Relaxed surfaces of CdBe4Te5 (I-4)

Miller indices refer to the conventional cell with roughly a = 9.2 Å, c = 5.8 Å. A slab's termination, or an adsorbate's site, needn't be the most stable one. Unless it was free, the lattice is the bulk crystal's, which may come from another functional.

A (210) slab (20 Be, 5 Cd and 25 Te atoms), relaxed in r2SCAN+rVV10:
50
Lattice="5.8306 0 0 0 20.4759 0 0 0 22.9553" pbc="T T F"
Te 4.04 20.382 6.968
Te 4.62 3.794 7.249
Te 4.55 8.478 7.189
Te 4.301 12.348 7.346
Te 4.372 16.375 7.365
Be 3.238 1.963 7.85
Cd 3.263 6.123 7.752
Be 3.232 10.315 7.91
Be 3.186 18.362 7.87
Be 3.203 14.372 7.953
Te 1.211 14.308 9.235
Cd 5.63 -0.001 9.278
Be 5.749 12.23 9.325
Be 5.717 4.066 9.425
Be 5.693 8.265 9.352
Te 1.38 10.249 9.417
Be 5.75 16.379 9.397
Te 1.514 2.201 9.482
Te 1.157 6.162 9.533
Te 1.488 18.257 9.502
Te 4.129 8.167 11.287
Be 2.783 6.107 11.392
Be 2.841 10.246 11.404
Te 4.484 12.089 11.441
Te 4.271 4.095 11.478
Cd 2.854 14.333 11.478
Te 4.484 16.577 11.515
Be 2.783 2.084 11.563
Be 2.841 18.421 11.551
Te 4.129 0.024 11.668
Te 1.157 2.028 13.422
Be 5.717 4.125 13.531
Te 1.514 5.989 13.473
Te 1.488 10.409 13.453
Te 1.38 18.417 13.538
Be 5.75 12.287 13.558
Be 5.749 16.436 13.631
Be 5.693 20.402 13.603
Cd 5.63 8.191 13.677
Te 1.211 14.359 13.72
Be 3.203 14.294 15.002
Be 3.232 18.351 15.045
Be 3.238 6.228 15.106
Be 3.186 10.305 15.085
Cd 3.263 2.067 15.204
Te 4.372 12.292 15.591
Te 4.301 16.318 15.609
Te 4.62 4.397 15.706
Te 4.55 20.188 15.766
Te 4.04 8.284 15.987

A (132) slab (20 Be, 5 Cd and 25 Te atoms), relaxed in r2SCAN+rVV10 with the first 10 atoms held:
50
Lattice="7.1011 0 0 -2.3137 16.7562 0 0 0 23.0487" pbc="T T F"
Te 1.09 4.251 11.299
Be 5.906 3.414 11.524
Te 3.547 7.289 11.51
Cd 3.591 10.065 11.533
Be -1.096 13.428 11.487
Te 1.237 14.254 11.533
Be 1.167 6.69 11.564
Te -0.894 10.993 11.575
Be 1.284 16.728 11.558
Te 5.832 0.97 11.75
Te 5.69 0.898 6.963
Te 1.225 3.758 7.242
Te 3.967 7.592 7.31
Te -1.051 10.87 7.372
Te 1.241 14.259 7.419
Cd 1.536 6.423 7.802
Be 6.136 3.046 7.878
Be 3.972 9.883 7.932
Be 1.492 16.583 7.917
Be -0.808 13.155 7.974
Te 2.3 10.95 9.238
Cd 6.966 0.093 9.33
Be 2.392 3.359 9.369
Be 4.778 6.703 9.446
Be 0.016 10.099 9.444
Be 2.346 13.395 9.44
Te 4.731 4.2 9.456
Te 4.722 14.059 9.483
Te 2.533 0.918 9.584
Te -0.067 7.659 9.672
Te 4.686 14.323 13.382
Te 0.017 7.57 13.543
Te 2.352 0.64 13.589
Te 4.948 4.305 13.574
Be 4.783 6.727 13.583
Be 2.396 13.499 13.642
Be 7.072 0.01 13.659
Cd 2.292 3.432 13.717
Be 0.043 10.048 13.685
Te 2.299 11.015 13.837
Be 1.438 6.507 15.133
Be 3.843 9.753 15.12
Be 1.674 16.595 15.128
Be 6.311 3.219 15.185
Cd -0.773 13.182 15.28
Te 3.582 7.444 15.602
Te 6.049 0.895 15.718
Te -1.124 10.51 15.792
Te 1.655 14.342 15.829
Te 1.087 4.354 16.082

A (310) slab (32 Be, 8 Cd and 40 Te atoms), relaxed in r2SCAN+rVV10 with the first 26 atoms held:
80
Lattice="11.6612 0 0 2.9153 14.4787 0 0 0 25.9629" pbc="T T F"
Be 5.819 0.521 11.23
Be 11.65 0.521 11.23
Te 4.373 13.031 11.534
Te 10.204 13.031 11.534
Be 2.904 11.062 11.837
Be 8.735 11.062 11.837
Te 4.19 9.022 12.301
Te 10.021 9.022 12.301
Be 2.926 6.936 12.46
Be 8.757 6.936 12.46
Te 4.556 5.111 12.647
Te 10.386 5.111 12.647
Cd 2.915 2.896 12.981
Cd 8.746 2.896 12.981
Te 4.556 0.681 13.316
Te 10.386 0.681 13.316
Be 5.842 13.334 13.502
Be 11.672 13.334 13.502
Te 7.105 11.248 13.662
Te 12.936 11.248 13.662
Be 5.819 9.208 14.126
Be 11.65 9.208 14.126
Te 1.458 7.239 14.429
Te 7.288 7.239 14.429
Be 5.819 5.27 14.733
Be 11.65 5.27 14.733
Cd 13.44 12.742 7.333
Te 4.517 12.211 7.375
Te 10.579 12.477 7.437
Te 10.046 8.29 7.613
Te 4.19 8.213 7.692
Be 9.38 10.503 8.17
Be 3.394 10.336 8.299
Te 4.442 4.316 8.581
Te 10.269 4.377 8.566
Be 3.288 6.357 8.837
Be 9.109 6.445 8.799
Te 4.36 0.336 9.228
Te 10.118 0.393 9.339
Be 9.043 2.532 9.429
Be 3.281 2.418 9.462
Be 5.788 12.911 9.493
Be 11.61 12.881 9.591
Te 7.499 10.971 9.671
Te 13.243 10.844 9.844
Cd 11.52 8.636 9.962
Cd 5.786 8.763 9.959
Te 7.408 6.53 10.439
Te 1.573 6.49 10.452
Be 11.661 4.619 10.589
Be 5.819 4.652 10.581
Te 1.282 2.549 10.753
Te 7.097 2.574 10.765
Te 1.286 3.233 15.209
Te 7.091 3.227 15.198
Be 5.808 1.154 15.38
Be 11.671 1.158 15.376
Te 4.491 13.741 15.525
Te 10.321 13.779 15.51
Cd 2.87 11.504 16.002
Cd 8.607 11.636 16.003
Te 10.329 9.431 16.116
Te 4.582 9.293 16.296
Be 8.697 7.401 16.368
Be 3.281 3.345 16.512
Be 9.042 3.291 16.523
Be 2.872 7.349 16.474
Te 10.122 5.417 16.622
Te 4.356 5.437 16.737
Be 12.029 13.897 17.13
Be 6.198 13.843 17.16
Te 4.435 1.429 17.39
Te 10.276 1.462 17.389
Be 12.142 9.93 17.663
Be 6.462 9.774 17.795
Te 7.129 11.988 18.343
Te 12.938 12.051 18.278
Te 7.664 7.799 18.524
Cd 10.521 7.538 18.639
Te 13.262 8.056 18.59
